Relaxed structures: I4/mmm Rb2CaH4(001) on I-42d CuGaS2(110)

6 cells of Rb2CaH4(001) on 3 of CuGaS2(110), with [1-10] along [1-11]; the film is strained by +2.2% and −3.4% in the plane and +0.4% along its normal. The learned potential PET-MAD placed the film on the substrate, for up to three pairs of terminations. DFT then relaxed up to 6 Å on each side of the interface, with the rest of the substrate held and the rest of the film rigid, and the same atoms of each slab alone.

The interface (18 Ca, 36 Cu, 36 Ga, 72 H, 36 Rb and 72 S atoms), relaxed in r2SCAN+rVV10:
270
Lattice="6.4373 0 0 0.2435 18.2918 0 0 0 57.6" pbc="T T F"
S 3.248 2.337 7.119
S 1.183 8.434 7.119
S 5.556 14.531 7.119
S 5.389 5.406 7.444
S 3.324 11.504 7.444
S 1.26 17.601 7.444
Ga 2.929 0.373 7.964
Cu 5.068 3.237 7.973
Ga 0.864 6.47 7.964
Cu 3.003 9.334 7.973
Ga 5.237 12.568 7.964
Cu 0.939 15.431 7.973
Cu 2.353 2.87 9.141
Cu 0.289 8.968 9.141
Cu 4.661 15.065 9.141
S 2.195 5.25 9.319
Ga 4.312 6.092 9.316
S 6.568 11.347 9.319
Ga 2.247 12.189 9.316
S 4.503 17.445 9.319
Ga 6.62 18.287 9.316
S 0.088 2.283 9.352
S 4.461 8.38 9.352
S 2.397 14.477 9.352
S 3.263 2.287 11.185
Ga 5.424 3.061 11.195
S 5.42 5.346 11.203
Cu 1.143 6.093 11.181
S 1.199 8.384 11.185
Ga 3.359 9.158 11.195
S 3.355 11.443 11.203
Cu 5.516 12.19 11.181
S 5.572 14.482 11.185
Ga 1.295 15.255 11.195
S 1.29 17.541 11.203
Cu 3.451 18.287 11.181
Cu 0 0 13.072
S 6.467 2.285 13.073
Ga 2.186 3.049 13.072
S 2.218 5.337 13.07
Cu 4.373 6.097 13.072
S 4.402 8.382 13.073
Ga 0.122 9.146 13.072
S 0.153 11.434 13.07
Cu 2.308 12.194 13.072
S 2.337 14.48 13.073
Ga 4.495 15.243 13.072
S 4.526 17.531 13.07
Ga 3.219 0 14.947
S 3.25 2.288 14.949
Cu 5.405 3.049 14.947
S 5.434 5.334 14.946
Ga 1.154 6.097 14.947
S 1.185 8.385 14.949
Cu 3.34 9.146 14.947
S 3.37 11.431 14.946
Ga 5.527 12.194 14.947
S 5.558 14.482 14.949
Cu 1.276 15.243 14.947
S 1.305 17.528 14.946
Ga 0 0 16.823
S 0.031 2.288 16.821
Cu 2.186 3.049 16.823
S 2.216 5.334 16.825
Ga 4.373 6.097 16.823
S 4.404 8.385 16.821
Cu 0.122 9.146 16.823
S 6.588 11.431 16.825
Ga 2.308 12.194 16.823
S 2.34 14.482 16.821
Cu 4.495 15.243 16.823
S 4.524 17.528 16.825
Cu 3.219 0 18.699
S 3.248 2.285 18.697
Ga 5.405 3.049 18.699
S 5.436 5.337 18.701
Cu 1.154 6.097 18.699
S 1.183 8.382 18.697
Ga 3.34 9.146 18.699
S 3.372 11.434 18.701
Cu 5.527 12.194 18.699
S 5.556 14.48 18.697
Ga 1.276 15.243 18.699
S 1.307 17.531 18.701
Cu 0 0 20.575
S 6.467 2.285 20.576
Ga 2.186 3.049 20.575
S 2.218 5.337 20.573
Cu 4.373 6.097 20.575
S 4.402 8.382 20.576
Ga 0.122 9.146 20.575
S 0.153 11.434 20.573
Cu 2.308 12.194 20.575
S 2.337 14.48 20.576
Ga 4.495 15.243 20.575
S 4.526 17.531 20.573
S 5.434 5.334 22.449
S 3.37 11.431 22.449
S 1.305 17.528 22.449
Ga 3.219 0 22.45
S 3.25 2.288 22.452
Cu 5.405 3.049 22.45
Ga 1.154 6.097 22.45
S 1.185 8.385 22.452
Cu 3.34 9.146 22.45
Ga 5.527 12.194 22.45
S 5.558 14.482 22.452
Cu 1.276 15.243 22.45
S 6.452 2.274 24.317
Cu 2.167 3.034 24.336
S 2.223 5.335 24.339
Ga 4.379 6.112 24.305
S 4.371 8.396 24.317
Cu 6.531 9.145 24.318
S 0.162 11.436 24.343
Ga 2.319 12.23 24.311
S 2.346 14.501 24.328
S 4.532 17.524 24.342
Ga 0.259 18.264 24.343
Cu 4.519 15.235 24.358
S 3.244 2.179 26.174
Ga 5.355 3.03 26.185
S 5.467 5.322 26.163
S 1.128 8.284 26.181
Ga 3.234 9.157 26.169
S 3.394 11.436 26.185
S 5.568 14.428 26.213
S 1.359 17.511 26.205
Ga 1.281 15.208 26.251
Cu 3.59 18.141 26.349
Cu 1.265 5.934 26.368
Cu 5.656 12.086 26.381
Ga 1.909 3.387 27.493
Cu 4 6.261 27.537
Ga 6.2 9.502 27.491
Cu 6.074 0.123 27.619
Cu 1.937 12.346 27.613
S 6.43 2.324 28.064
S 4.291 8.435 28.052
S 2.337 14.497 28.131
Ga 4.544 15.258 28.12
S 4.457 17.492 28.337
S 2.18 5.361 28.373
S 6.536 11.444 28.404
H 5.238 14.597 29.372
Rb 4.149 12.58 30.939
Rb 0.955 16.038 30.868
H 0.821 0.803 31.114
Rb 4.067 1.084 31.056
H 4.06 3.88 31.213
Rb 0.754 3.96 31.187
Rb 4.036 6.875 31.19
H 0.795 6.965 31.219
H 1.11 12.973 31.177
H 4.093 9.832 31.261
Rb 0.977 9.878 31.28
H 5.802 14.572 33.244
H 2.653 17.503 33.248
H 5.811 17.525 33.278
Ca 0.805 0.781 33.366
H 5.745 11.498 33.439
Ca 0.968 12.997 33.388
H 2.608 14.556 33.387
H 2.451 2.267 33.486
H 5.629 2.284 33.463
Ca 4.041 3.848 33.467
H 2.425 5.338 33.486
H 5.672 5.358 33.503
Ca 0.858 6.891 33.477
H 2.506 8.395 33.527
Ca 4.138 9.913 33.489
H 2.549 11.466 33.503
H 5.749 8.438 33.575
Ca 4.218 16.024 33.572
Rb 4.013 0.787 35.632
Rb 0.835 3.836 35.632
Rb 4.094 6.885 35.632
Rb 0.916 9.933 35.632
Rb 4.175 12.982 35.632
Rb 0.997 16.031 35.632
H 0.794 0.787 35.755
H 4.054 3.836 35.755
H 0.875 6.885 35.755
H 4.135 9.933 35.755
H 0.957 12.982 35.755
H 4.216 16.031 35.755
H 4.013 0.787 38.518
H 0.835 3.836 38.518
H 4.094 6.885 38.518
H 0.916 9.933 38.518
H 4.175 12.982 38.518
H 0.997 16.031 38.518
Rb 0.794 0.787 38.642
Rb 4.054 3.836 38.642
Rb 0.875 6.885 38.642
Rb 4.135 9.933 38.642
Rb 0.957 12.982 38.642
Rb 4.216 16.031 38.642
Ca 4.013 0.787 40.828
H 2.424 2.312 40.828
H 5.643 2.312 40.828
Ca 0.835 3.836 40.828
H 2.465 5.36 40.828
H 5.683 5.36 40.828
Ca 4.094 6.885 40.828
H 2.505 8.409 40.828
H 5.724 8.409 40.828
Ca 0.916 9.933 40.828
H 2.546 11.458 40.828
H 5.764 11.458 40.828
Ca 4.175 12.982 40.828
H 2.586 14.506 40.828
H 5.805 14.506 40.828
Ca 0.997 16.031 40.828
H 2.627 17.555 40.828
H 5.846 17.555 40.828
Rb 0.794 0.787 43.014
Rb 4.054 3.836 43.014
Rb 0.875 6.885 43.014
Rb 4.135 9.933 43.014
Rb 0.957 12.982 43.014
Rb 4.216 16.031 43.014
H 4.013 0.787 43.138
H 0.835 3.836 43.138
H 4.094 6.885 43.138
H 0.916 9.933 43.138
H 4.175 12.982 43.138
H 0.997 16.031 43.138
H 0.794 0.787 45.9
H 4.054 3.836 45.9
H 0.875 6.885 45.9
H 4.135 9.933 45.9
H 0.957 12.982 45.9
H 4.216 16.031 45.9
Rb 4.013 0.787 46.024
Rb 0.835 3.836 46.024
Rb 4.094 6.885 46.024
Rb 0.916 9.933 46.024
Rb 4.175 12.982 46.024
Rb 0.997 16.031 46.024
Ca 0.793 0.788 48.202
H 2.426 2.309 48.187
H 5.641 2.313 48.181
Ca 4.052 3.837 48.202
H 2.463 5.362 48.181
H 5.686 5.358 48.187
Ca 0.874 6.885 48.202
H 2.508 8.406 48.187
H 5.722 8.411 48.181
Ca 4.133 9.934 48.202
H 2.544 11.459 48.181
H 5.767 11.455 48.187
Ca 0.955 12.983 48.202
H 2.589 14.504 48.187
H 5.803 14.508 48.181
Ca 4.215 16.031 48.202
H 2.625 17.557 48.181
H 5.848 17.552 48.187
Rb 4.013 0.782 50.406
Rb 0.835 3.831 50.406
Rb 4.094 6.88 50.406
Rb 0.916 9.928 50.406
Rb 4.175 12.977 50.406
Rb 0.997 16.026 50.406
H 0.803 0.781 50.496
H 4.062 3.83 50.496
H 0.884 6.878 50.496
H 4.143 9.927 50.496
H 0.965 12.976 50.496
H 4.224 16.024 50.496

The strained slab of I4/mmm Rb2CaH4(001) alone (18 Ca, 72 H and 36 Rb atoms), relaxed in r2SCAN+rVV10:
126
Lattice="6.4373 0 0 0.2435 18.2918 0 0 0 33.6" pbc="T T F"
H 0.807 0.771 7.129
H 4.056 3.822 7.132
H 0.89 6.87 7.135
H 4.152 9.918 7.137
H 0.969 12.962 7.134
H 4.231 16.008 7.131
Rb 4.013 0.768 7.216
Rb 0.846 3.832 7.221
Rb 4.101 6.872 7.225
Rb 0.919 9.926 7.215
Rb 4.184 12.966 7.22
Rb 1.008 16.017 7.219
Ca 0.801 0.778 9.43
H 2.43 2.3 9.447
Ca 4.061 3.824 9.431
H 5.7 5.341 9.443
Ca 0.883 6.876 9.432
H 2.507 8.405 9.449
Ca 4.142 9.925 9.436
H 5.779 11.442 9.449
Ca 0.964 12.973 9.433
H 2.591 14.498 9.448
Ca 4.223 16.02 9.431
H 5.857 17.543 9.446
H 5.645 2.299 9.454
H 2.474 5.356 9.455
H 5.718 8.39 9.456
H 2.558 11.455 9.455
H 5.807 14.495 9.453
H 2.63 17.547 9.45
Rb 4.021 0.778 11.607
Rb 0.843 3.827 11.607
Rb 4.102 6.875 11.607
Rb 0.924 9.924 11.607
Rb 4.183 12.973 11.607
Rb 1.005 16.021 11.607
H 0.802 0.778 11.73
H 4.061 3.827 11.73
H 0.883 6.875 11.73
H 4.143 9.924 11.73
H 0.965 12.973 11.73
H 4.224 16.021 11.73
H 4.021 0.778 14.493
H 0.843 3.827 14.493
H 4.102 6.875 14.493
H 0.924 9.924 14.493
H 4.183 12.973 14.493
H 1.005 16.021 14.493
Rb 0.802 0.778 14.617
Rb 4.061 3.827 14.617
Rb 0.883 6.875 14.617
Rb 4.143 9.924 14.617
Rb 0.965 12.973 14.617
Rb 4.224 16.021 14.617
Ca 4.021 0.778 16.803
H 2.432 2.303 16.803
H 5.651 2.303 16.803
Ca 0.843 3.827 16.803
H 2.473 5.351 16.803
H 5.691 5.351 16.803
Ca 4.102 6.875 16.803
H 2.513 8.4 16.803
H 5.732 8.4 16.803
Ca 0.924 9.924 16.803
H 2.554 11.448 16.803
H 5.772 11.448 16.803
Ca 4.183 12.973 16.803
H 2.594 14.497 16.803
H 5.813 14.497 16.803
Ca 1.005 16.021 16.803
H 2.635 17.546 16.803
H 5.854 17.546 16.803
Rb 0.802 0.778 18.989
Rb 4.061 3.827 18.989
Rb 0.883 6.875 18.989
Rb 4.143 9.924 18.989
Rb 0.965 12.973 18.989
Rb 4.224 16.021 18.989
H 4.021 0.778 19.113
H 0.843 3.827 19.113
H 4.102 6.875 19.113
H 0.924 9.924 19.113
H 4.183 12.973 19.113
H 1.005 16.021 19.113
H 0.802 0.778 21.875
H 4.061 3.827 21.875
H 0.883 6.875 21.875
H 4.143 9.924 21.875
H 0.965 12.973 21.875
H 4.224 16.021 21.875
Rb 4.021 0.778 21.999
Rb 0.843 3.827 21.999
Rb 4.102 6.875 21.999
Rb 0.924 9.924 21.999
Rb 4.183 12.973 21.999
Rb 1.005 16.021 21.999
Ca 0.801 0.779 24.177
H 2.434 2.3 24.162
H 5.649 2.304 24.156
Ca 4.06 3.828 24.177
H 5.694 5.348 24.162
H 2.471 5.353 24.156
Ca 0.882 6.876 24.177
H 2.515 8.397 24.162
H 5.73 8.402 24.156
Ca 4.141 9.925 24.177
H 5.775 11.446 24.162
H 2.552 11.45 24.156
Ca 0.963 12.973 24.177
H 2.597 14.494 24.162
H 5.811 14.499 24.156
Ca 4.223 16.022 24.177
H 2.633 17.547 24.156
H 5.856 17.543 24.162
Rb 4.021 0.773 26.381
Rb 0.843 3.822 26.381
Rb 4.102 6.87 26.381
Rb 0.924 9.919 26.381
Rb 4.183 12.968 26.381
Rb 1.005 16.016 26.381
H 0.811 0.772 26.471
H 4.07 3.821 26.471
H 0.892 6.869 26.471
H 4.151 9.918 26.471
H 0.973 12.966 26.471
H 4.232 16.015 26.471
